Relaxed point defects in Cu2LiAsSe4 (I-4)

Each is one defect in a periodic cell, named by the atoms that it adds and removes. Nearby atoms may have rearranged, and its site needn't be the most stable one. Unless it was free, the lattice is the bulk crystal's, which may come from another functional.

Li in place of one Se atom (As6Cu12Li7Se23, charge -1), loosely relaxed in r2SCAN:
48
Lattice="2.7905 -8.3716 -5.6285 2.7905 8.3716 -5.6285 8.3716 -2.7905 5.6285" pbc="T T T"
Cu 5.479 -2.798 -8.431
As 8.25 -0.108 -8.381
Se 7.009 -4.222 -7.195
Se 9.71 -1.554 -7.041
Se 4.161 -1.436 -6.988
Se 6.955 1.43 -7.02
Se 4.173 4.244 -7.024
Li 5.508 -5.506 -5.667
Cu 8.398 -2.998 -5.659
Cu 8.275 2.836 -5.667
Cu 2.857 2.857 -5.661
Cu 2.768 -2.783 -5.578
Cu 13.866 -2.791 -5.576
Li 5.583 -0.01 -5.574
Li 11.077 -0.033 -5.62
Se 9.685 -4.395 -4.284
Se 7.105 -1.475 -4.301
Se 4.211 1.518 -4.251
Se 6.878 4.235 -4.344
Se 6.909 -6.967 -4.207
Se 4.204 -4.06 -4.171
Se 12.673 -1.281 -4.192
Se 9.642 1.503 -4.248
Se 4.03 6.942 -4.217
Cu 8.806 -0.37 -3.165
As 11.278 -2.793 -2.866
Cu 2.762 0.154 -2.88
As 5.738 2.723 -2.857
Cu 8.336 -5.662 -2.805
Cu 2.856 -5.453 -2.756
As 5.688 -2.746 -2.793
Se 4.353 -1.085 -1.532
Se 9.765 4.286 -1.505
Se 9.787 -6.947 -1.367
Se 6.961 -4.258 -1.404
Se 9.946 -1.386 -1.408
Se 1.338 1.33 -1.374
Li 5.682 2.508 -0.25
Li 8.435 -2.802 -0.075
Li 2.819 -2.516 -0.14
Li 8.721 2.927 0.189
Cu 5.287 -0.321 0.419
Se 9.817 -4.176 1.433
Se 7.003 -1.428 1.418
Se 9.83 1.248 1.464
Cu 5.494 -2.794 2.697
As 8.37 -5.553 2.802
As 8.349 -0.03 2.887

Li in place of one Se atom (As6Cu12Li7Se23, charge -3), loosely relaxed in r2SCAN:
48
Lattice="2.7905 -8.3716 -5.6285 2.7905 8.3716 -5.6285 8.3716 -2.7905 5.6285" pbc="T T T"
Cu 5.373 -2.754 -8.54
As 8.24 -0.054 -8.412
Se 9.623 -1.497 -6.987
Se 4.227 -1.338 -7.009
Se 6.992 1.434 -7.001
Se 4.202 4.359 -7
Cu 8.317 -3.123 -5.872
Cu 13.853 -2.752 -5.595
Li 11.066 0.064 -5.567
Cu 2.824 3.02 -5.617
Cu 2.882 -2.645 -5.52
Li 5.705 -0.065 -5.502
Li 5.516 -5.482 -5.437
Se 9.468 -4.987 -4.994
Se 4.266 1.594 -4.387
Se 6.973 4.349 -4.408
Se 7.187 -1.655 -4.291
Se 4.031 6.978 -4.221
Se 12.597 -1.324 -4.122
Se 9.573 1.494 -4.094
Se 4.232 -3.98 -4.04
Se 7.013 -6.89 -3.895
Cu 8.829 -0.479 -3.111
As 5.74 2.837 -2.961
Cu 8.695 -5.438 -2.85
As 11.148 -2.868 -2.876
Cu 2.862 0.314 -2.901
Cu 8.297 5.558 -2.767
Cu 2.82 -5.465 -2.743
As 5.795 -2.74 -2.597
Se 4.044 4.089 -1.731
Se 7.224 -4.344 -1.36
Se 4.4 -0.709 -1.387
Se 9.828 -6.807 -1.294
Se 10.006 -1.383 -1.31
Se 1.442 1.333 -1.284
Se 9.691 4.161 -1.32
Li 5.079 1.827 -0.675
Li 8.327 2.162 -0.652
Li 2.891 -2.332 -0.183
Cu 5.581 -5.521 -0.052
Li 8.453 -2.736 0.021
Cu 5.299 -0.349 0.708
Se 9.636 1.385 1.357
Se 9.917 -4.04 1.482
Se 7.066 -1.436 1.629
As 8.397 -5.448 2.828
As 8.415 0.058 3.005

Li in place of one As atom (As5Cu12Li7Se24, charge -4), loosely relaxed in r2SCAN:
48
Lattice="2.7905 -8.3716 -5.6285 2.7905 8.3716 -5.6285 8.3716 -2.7905 5.6285" pbc="T T T"
Cu 5.627 -2.863 -8.362
Cu 5.594 2.794 -8.367
Se 4.124 -1.444 -7.12
Se 6.962 -4.162 -6.982
Se 9.692 -1.447 -7.025
Se 7.087 1.454 -7.001
Se 4.123 4.087 -6.953
Li 5.434 0.08 -5.703
Li 5.588 -5.542 -5.606
Cu 8.211 -2.733 -5.622
Cu 2.793 8.326 -5.596
Se 9.686 -4.092 -4.376
Se 7.075 -7.089 -4.299
Se 7.039 4.163 -4.294
Se 4.097 -4.138 -4.194
Se 12.603 -1.443 -4.166
Se 6.924 -1.293 -4.236
Se 9.723 1.424 -4.235
Se 4.179 1.475 -4.243
Se 4.152 6.972 -4.192
Cu 8.428 -5.589 -2.959
As 5.598 -2.754 -2.865
Cu 2.856 0.102 -2.879
As 5.598 -8.383 -2.819
As 11.099 -2.805 -2.816
Cu 8.287 0.102 -2.815
As 11.196 2.74 -2.808
Cu 8.29 5.414 -2.773
Li 5.639 2.81 -2.74
Se 9.831 -6.936 -1.474
Se 7.027 -4.242 -1.525
Se 4.262 -1.337 -1.477
Se 9.754 -1.312 -1.497
Se 1.381 1.31 -1.363
Se 9.836 4.148 -1.391
Se 6.974 1.342 -1.307
Li 8.4 -8.377 -0.024
Cu 5.675 -5.481 -0.003
Cu 11.133 -5.545 -0.006
Li 2.862 -2.795 -0.003
Li 8.332 -2.749 0
Cu 5.688 -0.106 -0.011
Li 8.36 2.709 0.01
Cu 11.099 -0.093 0.058
Se 9.815 -4.175 1.442
Se 9.842 1.38 1.439
Se 6.887 -1.459 1.574
As 8.418 -0.036 2.795

Li in place of one As atom (As5Cu12Li7Se24, charge -2), relaxed in r2SCAN:
48
Lattice="2.7905 -8.3716 -5.6285 2.7905 8.3716 -5.6285 8.3716 -2.7905 5.6285" pbc="T T T"
Cu 5.668 -2.812 -8.376
Cu 5.593 2.807 -8.405
Se 4.13 -1.459 -7.101
Se 7 -4.161 -6.996
Se 9.706 -1.405 -7.017
Se 7.091 1.472 -7.037
Se 4.137 4.108 -6.985
Cu 8.214 -2.732 -5.679
Li 5.482 0.082 -5.737
Li 5.588 -5.547 -5.643
Cu 13.927 -2.831 -5.592
Se 7.057 -7.069 -4.292
Se 9.691 -4.059 -4.339
Se 4.125 -4.128 -4.211
Se 12.593 -1.431 -4.18
Se 6.962 -1.302 -4.239
Se 4.098 1.351 -4.244
Se 9.662 1.459 -4.212
Se 7.036 4.149 -4.233
Se 4.181 6.997 -4.22
Cu 8.425 -5.592 -2.95
As 5.578 -2.751 -2.858
As 5.608 -8.365 -2.832
As 11.132 -2.807 -2.836
Cu 2.784 0.035 -2.835
Cu 8.287 0.054 -2.771
Li 5.616 2.685 -2.838
As 11.152 2.732 -2.793
Cu 8.274 5.436 -2.758
Se 6.996 -4.174 -1.555
Se 9.838 -6.907 -1.476
Se 4.266 -1.323 -1.457
Se 9.782 -1.347 -1.487
Se 1.326 1.34 -1.382
Se 9.83 4.153 -1.381
Se 7.007 1.318 -1.266
Li 8.383 -8.312 -0.005
Cu 11.131 -5.55 0.018
Cu 5.63 -5.452 -0.035
Li 2.902 -2.815 -0.015
Li 8.327 -2.752 0.019
Cu 5.698 -0.09 0.03
Cu 11.136 -0.099 0.024
Li 8.403 2.712 0.06
Se 9.773 -4.225 1.459
Se 9.934 1.336 1.463
Se 6.88 -1.451 1.578
As 8.402 -0.032 2.806

Li in place of one As atom (As5Cu12Li7Se24, charge -3, atomic moments summing to 0.8 μB), relaxed in r2SCAN:
48
Lattice="2.7905 -8.3716 -5.6285 2.7905 8.3716 -5.6285 8.3716 -2.7905 5.6285" pbc="T T T"
Cu 5.682 -2.83 -8.356
Cu 5.593 2.804 -8.392
Se 4.146 -1.456 -7.095
Se 7.008 -4.195 -6.995
Se 9.698 -1.424 -7.033
Se 7.094 1.476 -7.019
Se 4.129 4.103 -6.974
Cu 8.215 -2.739 -5.676
Li 5.479 0.086 -5.711
Li 5.582 -5.542 -5.634
Cu 13.916 -2.827 -5.599
Se 7.05 -7.071 -4.295
Se 9.694 -4.068 -4.35
Se 7.018 4.162 -4.281
Se 4.115 -4.129 -4.203
Se 12.589 -1.434 -4.17
Se 6.957 -1.315 -4.239
Se 4.135 1.396 -4.24
Se 9.692 1.449 -4.233
Se 4.161 6.999 -4.218
Cu 8.43 -5.594 -2.955
As 5.581 -2.743 -2.855
As 5.597 -8.368 -2.829
As 11.128 -2.816 -2.819
Cu 2.804 0.068 -2.85
Cu 8.288 0.074 -2.794
Li 5.648 2.709 -2.801
As 11.165 2.735 -2.803
Cu 8.271 5.414 -2.771
Se 7.001 -4.189 -1.552
Se 9.827 -6.914 -1.467
Se 4.261 -1.315 -1.458
Se 9.77 -1.341 -1.498
Se 1.325 1.34 -1.379
Se 9.819 4.148 -1.391
Se 7.016 1.321 -1.271
Li 8.383 -8.346 -0.012
Cu 5.651 -5.451 -0.022
Cu 11.135 -5.545 0.011
Li 2.871 -2.794 -0.014
Li 8.326 -2.748 0.011
Cu 5.695 -0.09 0.023
Cu 11.126 -0.105 0.031
Li 8.398 2.704 0.068
Se 9.788 -4.202 1.454
Se 9.913 1.343 1.471
Se 6.873 -1.462 1.579
As 8.397 -0.028 2.797

Li in place of one As atom (As5Cu12Li7Se24, charge -1, atomic moments summing to 0.8 μB), relaxed in r2SCAN:
48
Lattice="2.7905 -8.3716 -5.6285 2.7905 8.3716 -5.6285 8.3716 -2.7905 5.6285" pbc="T T T"
Cu 5.637 -2.816 -8.374
Se 4.138 -1.447 -7.084
Se 7.107 1.484 -7.051
Se 6.975 -4.145 -6.978
Se 9.71 -1.407 -7.021
Se 4.139 4.139 -7.003
Cu 8.218 -2.726 -5.686
Li 5.474 0.129 -5.73
Li 5.571 -5.544 -5.627
Cu 13.896 -2.846 -5.597
Se 7.035 -7.065 -4.273
Se 9.695 -4.069 -4.339
Se 6.982 -1.294 -4.26
Se 4.124 -4.102 -4.194
Se 12.59 -1.434 -4.176
Se 4.053 1.366 -4.208
Se 9.681 1.468 -4.238
Se 7.035 4.154 -4.238
Se 4.164 6.994 -4.214
Cu 8.427 -5.594 -2.946
As 5.595 -2.739 -2.856
As 5.594 -8.379 -2.83
Cu 2.803 -5.559 -2.784
As 11.14 -2.818 -2.848
Cu 2.779 0.007 -2.815
Cu 8.323 0.062 -2.818
Li 5.597 2.731 -2.832
As 11.137 2.746 -2.788
Cu 8.271 5.441 -2.761
Se 7.005 -4.165 -1.554
Se 9.855 -6.913 -1.476
Se 9.792 -1.366 -1.505
Se 4.301 -1.289 -1.438
Se 1.324 1.31 -1.351
Se 6.962 1.267 -1.362
Se 9.782 4.127 -1.366
Li 8.4 -8.322 -0.017
Cu 11.133 -5.547 0.007
Cu 5.636 -5.437 -0.036
Li 2.901 -2.789 -0.015
Li 8.348 -2.754 0.015
Cu 11.162 -0.102 -0.026
Cu 5.731 -0.067 0.076
Li 8.363 2.635 0.068
Se 9.778 -4.23 1.468
Se 9.952 1.295 1.468
Se 6.917 -1.458 1.597
As 8.421 -0.052 2.833

Cu in place of one Se atom (As6Cu13Li6Se23, charge +1), loosely relaxed in r2SCAN:
48
Lattice="2.7905 -8.3716 -5.6285 2.7905 8.3716 -5.6285 8.3716 -2.7905 5.6285" pbc="T T T"
Cu 5.596 -2.773 -8.417
As 8.376 -0.011 -8.384
Cu 5.629 2.77 -8.378
Se 7.027 -4.103 -7.03
Se 4.145 -1.408 -7.043
Se 9.792 -1.375 -7.027
Se 7.126 1.481 -6.981
Se 4.226 4.24 -7.023
Cu 8.376 -2.699 -5.703
Li 5.359 0.285 -5.742
Li 5.652 -5.55 -5.577
Cu 2.857 -2.789 -5.587
Cu 13.9 -2.805 -5.609
Se 9.652 -4.071 -4.262
Se 6.961 -1.241 -4.263
Se 7.044 -7.043 -4.161
Se 12.607 -1.417 -4.153
Se 9.743 1.561 -4.193
Se 6.93 4.262 -4.198
Se 4.13 7.063 -4.161
Se 4.206 -4.133 -4.139
Se 4.071 1.78 -4.137
Cu 8.726 -0.256 -3.147
Cu 5.527 0.262 -3.047
Cu 8.497 -5.634 -2.836
As 5.724 -2.885 -2.791
As 11.184 -2.817 -2.83
Cu 2.832 0.131 -2.787
Cu 8.382 5.538 -2.749
As 5.745 2.826 -2.648
Se 9.911 -6.961 -1.397
Se 7.029 -4.297 -1.399
Se 9.863 -1.365 -1.419
Se 4.492 -1.196 -1.427
Se 1.395 1.354 -1.287
Se 9.78 4.131 -1.327
Cu 11.028 0.224 -0.134
Li 8.505 -2.869 -0.012
Li 2.831 -2.564 -0.036
Li 8.177 2.647 -0.03
Li 8.405 -8.304 0.063
Cu 5.559 -5.429 0.092
Cu 5.428 -0.433 0.54
Se 9.759 1.414 1.447
Se 9.917 -4.216 1.512
Se 7.146 -1.51 1.558
As 8.432 -5.539 2.87
As 8.47 -0.032 2.9

Cu in place of one Se atom (As6Cu13Li6Se23, charge -1), loosely relaxed in r2SCAN:
48
Lattice="2.7905 -8.3716 -5.6285 2.7905 8.3716 -5.6285 8.3716 -2.7905 5.6285" pbc="T T T"
Cu 5.315 -2.678 -8.605
As 8.315 -0.056 -8.451
Se 6.811 -4.113 -7.331
Se 9.644 -1.516 -7.019
Se 4.16 -1.344 -7.012
Se 7.001 1.353 -6.993
Se 4.2 4.266 -6.993
Cu 8.328 -3.067 -5.765
Li 5.546 -5.505 -5.608
Cu 13.835 -2.794 -5.593
Cu 2.824 -2.749 -5.613
Li 11.11 -0.075 -5.582
Cu 8.272 2.812 -5.642
Cu 2.821 2.934 -5.602
Li 5.608 -0.032 -5.5
Se 9.627 -4.589 -4.498
Se 7.149 -1.534 -4.266
Se 4.171 1.523 -4.263
Se 6.915 4.217 -4.268
Se 7.176 -6.845 -4.243
Se 9.684 1.51 -4.208
Se 4.07 6.997 -4.237
Se 4.209 -4.042 -4.119
Se 12.671 -1.328 -4.099
Cu 8.831 -0.368 -3.149
As 11.195 -2.791 -2.886
As 5.733 -2.773 -2.766
Cu 2.82 0.134 -2.827
As 5.62 2.766 -2.815
Cu 8.306 5.525 -2.793
Cu 2.897 -5.487 -2.699
Cu 8.466 -5.552 -2.635
Se 4.47 -1.125 -1.493
Se 9.956 -1.357 -1.362
Se 9.738 4.143 -1.372
Se 9.861 -6.987 -1.314
Se 6.996 -4.234 -1.305
Se 1.355 1.318 -1.337
Li 8.201 2.388 -0.414
Cu 5.454 2.66 -0.415
Li 2.888 -2.526 -0.094
Li 8.476 -2.752 0.027
Cu 5.556 -0.132 0.287
Se 9.659 1.372 1.325
Se 9.863 -4.2 1.487
Se 7.01 -1.43 1.536
As 8.404 -5.55 2.851
As 8.405 -0.012 2.882

Cu in place of one Se atom (As6Cu13Li6Se23, charge -3), loosely relaxed in r2SCAN:
48
Lattice="2.7905 -8.3716 -5.6285 2.7905 8.3716 -5.6285 8.3716 -2.7905 5.6285" pbc="T T T"
Se 6.824 -1.171 -9.727
Cu 5.402 -2.656 -8.519
Se 6.908 -3.982 -7.25
Se 4.045 -1.389 -7.015
Se 9.621 -1.3 -7.02
Se 4.226 4.246 -6.967
Se 6.989 1.384 -6.94
Li 6.015 -5.671 -5.656
Cu 8.316 -2.798 -5.712
Cu 13.842 -2.658 -5.596
Li 5.534 -0.029 -5.626
Cu 2.895 -2.9 -5.496
Li 11.051 0.084 -5.548
Se 4.396 -4.321 -4.262
Se 9.663 -4.134 -4.257
Se 6.945 4.368 -4.292
Se 4.243 1.668 -4.196
Se 6.99 -1.435 -4.062
Se 12.659 -1.177 -4.137
Se 9.599 1.561 -4.103
Cu 8.751 -0.285 -3.003
Cu 5.277 -0.192 -2.989
As 5.625 -8.162 -2.894
Cu 8.534 -5.784 -2.889
As 11.197 -2.678 -2.871
Cu 2.785 0.189 -2.851
Cu 2.946 -5.473 -2.716
As 11.16 2.841 -2.676
As 5.742 2.969 -2.698
As 5.603 -3.022 -2.582
Cu 8.256 5.53 -2.627
Se 7.148 -4.525 -1.453
Se 9.85 -6.975 -1.361
Se 9.888 -1.377 -1.275
Se 1.431 1.39 -1.302
Se 9.685 4.152 -1.188
Se 4.105 -0.9 -1.079
Li 7.915 2.529 -0.165
Cu 5.477 -5.48 -0.007
Li 8.462 -2.98 -0.01
Cu 11.101 0.203 0.024
Li 2.67 -2.501 0.078
Cu 5.737 -0.362 0.44
Se 5.515 1.917 0.488
Se 9.63 1.465 1.366
Se 9.939 -4.273 1.537
Se 7.113 -1.635 1.673
As 8.446 -0.026 2.922

Cu in place of one As atom (As5Cu13Li6Se24, charge -4, atomic moments summing to 1.6 μB), relaxed in r2SCAN:
48
Lattice="2.7905 -8.3716 -5.6285 2.7905 8.3716 -5.6285 8.3716 -2.7905 5.6285" pbc="T T T"
Cu 5.574 -0.05 -11.213
Cu 5.638 -2.873 -8.339
Se 4.157 -1.45 -7.056
Se 7.047 -4.248 -7.017
Se 9.703 -1.468 -7.049
Se 7.032 1.462 -7.031
Se 4.148 4.123 -7.004
Cu 8.266 -2.794 -5.652
Li 5.524 0.049 -5.655
Li 5.585 -5.576 -5.631
Cu 2.779 2.754 -5.583
Se 7.051 -7.028 -4.258
Se 9.689 -4.148 -4.316
Se 4.131 -4.148 -4.231
Se 6.999 -1.353 -4.232
Se 12.604 -1.423 -4.206
Se 9.688 1.394 -4.228
Se 4.205 1.479 -4.24
Se 6.98 4.106 -4.241
Se 4.141 6.956 -4.185
Cu 8.414 -5.597 -2.878
Cu 2.826 0.138 -2.899
As 5.582 -8.378 -2.823
Cu 2.803 -5.552 -2.804
As 5.592 -2.762 -2.794
As 11.143 -2.821 -2.832
Cu 8.309 0.063 -2.763
Cu 5.614 2.759 -2.81
Cu 8.301 5.463 -2.848
Se 4.182 -1.27 -1.464
Se 9.812 -1.335 -1.46
Se 9.802 -6.915 -1.423
Se 7.036 -4.265 -1.438
Se 1.365 1.302 -1.384
Se 6.924 1.391 -1.36
Se 9.813 4.195 -1.425
Li 8.359 -8.38 -0.027
Cu 5.612 -5.536 0.001
Cu 11.135 -5.546 0.032
Li 2.866 -2.785 0
Li 8.351 -2.747 0.004
Cu 5.624 -0.038 -0.014
Li 8.376 2.736 -0.012
Se 9.822 -4.15 1.436
Se 9.861 1.389 1.427
Se 6.879 -1.41 1.495
As 8.384 -5.606 2.796
As 8.389 -0.02 2.824

Cu in place of one As atom (As5Cu13Li6Se24, charge -2), relaxed in r2SCAN:
48
Lattice="2.7905 -8.3716 -5.6285 2.7905 8.3716 -5.6285 8.3716 -2.7905 5.6285" pbc="T T T"
Cu 5.677 -2.844 -8.345
Se 4.16 -1.443 -7.065
Se 7.066 -4.26 -7.02
Se 9.709 -1.448 -7.044
Se 7.058 1.454 -7.048
Se 4.149 4.126 -7.018
Cu 8.258 -2.785 -5.683
Li 5.526 0.068 -5.663
Li 5.583 -5.582 -5.641
Cu 13.922 -2.836 -5.59
Cu 2.787 2.758 -5.582
Se 7.037 -7.055 -4.254
Se 9.688 -4.113 -4.308
Se 4.147 -4.121 -4.22
Se 7.001 -1.361 -4.226
Se 12.593 -1.433 -4.191
Se 4.167 1.45 -4.215
Se 9.663 1.447 -4.217
Se 6.981 4.075 -4.203
Se 4.168 6.976 -4.215
Cu 8.413 -5.598 -2.885
Cu 2.81 0.083 -2.868
As 5.589 -8.388 -2.826
Cu 2.81 -5.559 -2.806
As 5.594 -2.765 -2.84
As 11.146 -2.815 -2.837
Cu 5.59 2.723 -2.816
As 11.158 2.759 -2.808
Cu 8.284 5.453 -2.837
Cu 8.302 0.059 -2.745
Se 6.981 -4.192 -1.494
Se 4.251 -1.327 -1.473
Se 9.823 -1.337 -1.458
Se 9.828 -6.919 -1.429
Se 1.323 1.327 -1.395
Se 9.817 4.186 -1.418
Se 6.909 1.401 -1.347
Li 8.353 -8.35 -0.007
Cu 5.601 -5.502 -0.028
Cu 11.141 -5.54 0.02
Li 2.893 -2.821 -0.009
Li 8.345 -2.737 0.016
Cu 5.64 -0.041 -0.005
Li 8.385 2.738 0.014
Se 9.796 -4.192 1.444
Se 6.872 -1.405 1.515
Se 9.896 1.373 1.451
As 8.386 -0.018 2.811

Cu in place of one As atom (As5Cu13Li6Se24, charge -3, atomic moments summing to 0.8 μB), relaxed in r2SCAN:
48
Lattice="2.7905 -8.3716 -5.6285 2.7905 8.3716 -5.6285 8.3716 -2.7905 5.6285" pbc="T T T"
Cu 5.567 -0.045 -11.222
As 8.374 -0.024 -8.45
Cu 5.651 -2.864 -8.336
Se 4.163 -1.429 -7.07
Se 7.038 -4.255 -7.015
Se 9.701 -1.47 -7.047
Se 7.059 1.46 -7.041
Se 4.145 4.115 -7.006
Cu 8.255 -2.789 -5.664
Li 5.527 0.068 -5.659
Li 5.582 -5.575 -5.612
Cu 2.777 2.751 -5.575
Se 7.047 -7.058 -4.252
Se 9.684 -4.136 -4.326
Se 4.139 -4.109 -4.209
Se 6.99 -1.361 -4.223
Se 12.596 -1.433 -4.194
Se 9.697 1.429 -4.231
Se 4.192 1.468 -4.228
Se 6.968 4.082 -4.231
Se 4.153 6.969 -4.204
Cu 8.412 -5.591 -2.881
Cu 2.84 0.107 -2.87
Cu 2.806 -5.56 -2.802
As 5.598 -2.753 -2.835
As 11.135 -2.819 -2.832
Cu 8.304 0.074 -2.763
Cu 5.596 2.743 -2.799
As 11.179 2.762 -2.822
Cu 8.289 5.439 -2.843
Se 6.978 -4.211 -1.485
Se 4.241 -1.327 -1.464
Se 9.817 -1.328 -1.466
Se 9.819 -6.923 -1.421
Se 1.349 1.323 -1.384
Se 9.823 4.184 -1.426
Se 6.923 1.398 -1.349
Li 8.359 -8.378 -0.02
Cu 5.613 -5.514 -0.005
Cu 11.139 -5.527 0.01
Li 2.864 -2.814 0.002
Li 8.344 -2.734 0.002
Cu 5.639 -0.048 -0.015
Li 8.383 2.739 -0.002
Se 9.814 -4.158 1.439
Se 9.868 1.386 1.438
Se 6.871 -1.418 1.519
As 8.391 -0.016 2.807

Cu in place of one As atom (As5Cu13Li6Se24, charge -1, atomic moments summing to 0.8 μB), relaxed in r2SCAN:
48
Lattice="2.7905 -8.3716 -5.6285 2.7905 8.3716 -5.6285 8.3716 -2.7905 5.6285" pbc="T T T"
As 8.369 -0.026 -8.464
Cu 5.672 -2.853 -8.358
Se 9.701 -1.459 -7.061
Se 4.164 -1.446 -7.068
Se 7.08 1.459 -7.051
Se 7.053 -4.253 -7.015
Se 4.142 4.137 -7.005
Cu 8.261 -2.779 -5.685
Li 5.523 0.088 -5.674
Li 5.571 -5.561 -5.618
Se 9.705 -4.094 -4.269
Se 7.021 -7.048 -4.245
Se 4.136 -4.109 -4.198
Se 7.001 -1.356 -4.24
Se 12.597 -1.433 -4.19
Se 4.163 1.469 -4.203
Se 9.69 1.485 -4.216
Se 6.964 4.067 -4.222
Se 4.148 6.968 -4.224
Cu 8.409 -5.61 -2.877
Cu 2.808 0.059 -2.871
Cu 2.804 -5.56 -2.794
As 5.595 -2.754 -2.844
As 11.162 -2.812 -2.835
Cu 8.322 0.063 -2.79
Cu 5.601 2.741 -2.81
As 11.17 2.772 -2.793
Cu 8.28 5.447 -2.837
Se 6.983 -4.17 -1.497
Se 4.278 -1.299 -1.465
Se 9.818 -1.339 -1.468
Se 9.839 -6.931 -1.425
Se 1.326 1.324 -1.389
Se 6.906 1.366 -1.39
Se 9.79 4.159 -1.413
Li 8.348 -8.359 -0.01
Cu 5.61 -5.482 -0.037
Cu 11.153 -5.543 0.009
Li 2.898 -2.798 -0.023
Li 8.355 -2.733 0.01
Cu 5.661 -0.018 0.025
Cu 11.151 -0.05 0.02
Li 8.362 2.693 0.045
Cu 11.118 5.532 0.018
Se 9.804 -4.197 1.429
Se 6.891 -1.408 1.515
Se 9.874 1.313 1.485
As 8.376 -0.043 2.838

As in place of one Li atom (As7Cu12Li5Se24, charge +2), loosely relaxed in r2SCAN:
48
Lattice="2.7905 -8.3716 -5.6285 2.7905 8.3716 -5.6285 8.3716 -2.7905 5.6285" pbc="T T T"
Cu 5.521 2.785 -8.471
Cu 5.661 -2.792 -8.426
Se 7.11 1.486 -7.177
Se 7.113 -4.154 -7.056
Se 9.784 -1.362 -7.091
Se 4.128 -1.605 -6.985
Se 4.125 4.16 -7.043
Li 5.638 -5.575 -5.662
Cu 8.456 -2.734 -5.71
As 5.522 0.043 -5.612
Cu 8.338 2.77 -5.568
Li 5.556 5.601 -5.625
Cu 2.771 -2.87 -5.482
Se 7.068 -7.041 -4.279
Se 12.573 -1.405 -4.263
Se 4.172 -4.221 -4.189
Se 9.695 -4.072 -4.175
Se 7.049 -1.503 -4.207
Se 9.721 1.422 -4.21
Se 6.992 4.154 -4.203
Se 4.128 7.051 -4.228
Se 3.911 1.48 -4.099
As 5.659 -8.403 -2.922
Cu 8.372 -5.609 -2.846
As 11.143 -2.713 -2.847
Cu 2.7 -0.119 -2.76
Cu 8.331 0.017 -2.835
As 5.637 2.793 -2.787
As 11.111 2.755 -2.78
As 5.533 -2.901 -2.745
Se 9.885 -6.891 -1.477
Se 6.915 -4.294 -1.408
Se 4.265 -1.388 -1.422
Se 9.778 -1.349 -1.444
Se 1.347 1.387 -1.404
Se 6.959 1.362 -1.402
Se 9.825 4.215 -1.413
Cu 11.15 -11.131 -0.017
Li 8.406 -8.261 -0.044
Li 8.357 -2.817 -0.022
Cu 5.643 -0.038 -0.026
Cu 11.092 0.028 -0.041
Li 8.355 2.846 0.059
Se 9.727 -4.289 1.444
Se 6.974 -1.353 1.42
Se 9.818 1.379 1.453
Cu 5.614 -2.809 2.802
As 8.397 -0.011 2.808

As in place of one Li atom (As7Cu12Li5Se24, charge +1, atomic moments summing to 0.8 μB), loosely relaxed in r2SCAN:
48
Lattice="2.7905 -8.3716 -5.6285 2.7905 8.3716 -5.6285 8.3716 -2.7905 5.6285" pbc="T T T"
Cu 5.727 -2.815 -8.489
Cu 5.433 2.659 -8.387
Se 9.877 -1.357 -7.164
Se 7.064 1.338 -7.128
Se 7.095 -4.14 -7.047
Se 4.088 4.119 -7.022
Se 4.396 -1.758 -6.784
Cu 8.456 -2.663 -5.825
Li 5.62 -5.577 -5.665
Cu 13.87 -2.749 -5.624
As 5.559 -0.023 -5.586
Cu 8.278 2.724 -5.603
Li 5.512 5.556 -5.619
Cu 2.874 -2.96 -5.387
Se 7.115 -7.013 -4.306
Se 12.475 -1.405 -4.269
Se 7.201 -1.33 -4.343
Se 9.763 1.466 -4.253
Se 4.13 7.075 -4.265
Se 9.606 -3.993 -4.214
Se 6.976 4.14 -4.218
Se 4.148 -4.395 -4.057
Se 3.865 1.566 -4.006
As 5.727 -8.409 -2.976
Cu 8.363 0.132 -2.877
Cu 8.359 -5.547 -2.847
As 5.516 -2.919 -2.766
As 11.087 -2.74 -2.789
As 5.597 2.797 -2.779
As 11.155 2.763 -2.796
Cu 2.705 -0.08 -2.697
Se 9.932 -6.793 -1.492
Se 9.685 -1.29 -1.47
Se 6.879 -4.305 -1.375
Se 4.221 -1.438 -1.387
Se 1.295 1.401 -1.383
Se 6.928 1.364 -1.425
Se 9.827 4.198 -1.432
Li 8.449 -8.203 -0.108
Cu 5.636 -0.075 -0.052
Li 8.393 -2.842 -0.019
Cu 11.02 0.026 -0.003
Li 8.266 2.885 0.047
Se 7.004 -1.341 1.399
Se 9.778 1.45 1.439
Se 9.817 -4.293 1.454
Cu 5.653 -2.839 2.745
As 8.396 0.031 2.802
